Relaxed structures from a DFT study of gaseous RhCp(chd); name: (1,3-cyclohexadiene)(cyclopentadienyl)rhodium

They can include metastable forms and fragments. An ion may have rearranged or come apart. Learned potentials proposed many of the starting structures.

The neutral form of RhCp(chd) (11 C, 13 H and 1 Rh atoms, singlet), relaxed in ωB97X-D3(BJ):
25
pbc="F F F"
Rh 0.404 0.187 0.302
C 0.887 -1.483 1.671
C 2.097 -0.741 1.427
C 1.931 0.568 1.96
C 0.605 0.665 2.47
C -0.033 -0.616 2.316
H 0.714 -2.526 1.411
H 2.999 -1.135 0.96
H 2.672 1.366 1.945
H 0.163 1.54 2.945
H -1.039 -0.874 2.642
C -2.14 0.004 -1.282
C -1.172 -0.966 -1.979
C 0.266 -0.596 -1.653
C 0.698 0.771 -1.679
C -0.204 1.673 -1.029
C -1.364 1.035 -0.479
H -2.792 0.516 -2.013
H -2.811 -0.542 -0.6
H -1.354 -2 -1.647
H -1.319 -0.961 -3.074
H 1.016 -1.341 -1.945
H 1.684 1.092 -2.023
H 0.059 2.719 -0.851
H -1.967 1.644 0.205

The cation of RhCp(chd) (11 C, 13 H and 1 Rh atoms, charge +1, doublet), relaxed in ωB97X-D3(BJ):
25
pbc="F F F"
Rh 0.063 0.043 0.419
C 1.774 -0.18 1.765
C 0.886 0.795 2.331
C -0.361 0.157 2.59
C -0.248 -1.215 2.183
C 1.089 -1.434 1.727
H 2.81 -0.008 1.474
H 1.124 1.842 2.521
H -1.248 0.627 3.012
H -1.027 -1.973 2.268
H 1.496 -2.377 1.362
C -0.847 -0.905 -2.102
C 0.499 -0.194 -2.388
C 0.782 0.953 -1.438
C -0.248 1.727 -0.881
C -1.51 1.074 -0.625
C -1.615 -0.288 -0.949
H -1.504 -0.865 -2.987
H -0.692 -1.975 -1.896
H 1.336 -0.907 -2.35
H 0.509 0.223 -3.41
H 1.784 1.389 -1.476
H -0.068 2.734 -0.497
H -2.284 1.587 -0.049
H -2.5 -0.828 -0.602

The anion of RhCp(chd) (11 C, 13 H and 1 Rh atoms, charge -1, doublet), relaxed in ωB97X-D3(BJ):
25
pbc="F F F"
Rh -0.377 0.38 0.483
C -0.297 2.623 1.017
C -0.638 1.931 2.214
C -1.905 1.3 2.01
C -2.337 1.6 0.683
C -1.352 2.429 0.067
H 0.604 3.217 0.857
H -0.046 1.903 3.129
H -2.446 0.693 2.738
H -3.269 1.267 0.224
H -1.405 2.86 -0.934
C 0.115 -1.589 -1.873
C 1.487 -0.911 -1.997
C 2.393 -1.293 -0.851
C 1.872 -1.555 0.367
C 0.428 -1.539 0.654
C -0.482 -1.439 -0.479
H -0.573 -1.174 -2.631
H 0.24 -2.669 -2.111
H 1.954 -1.159 -2.969
H 1.331 0.187 -1.986
H 3.48 -1.272 -0.998
H 2.555 -1.769 1.201
H 0.121 -2.077 1.561
H -1.454 -1.946 -0.377
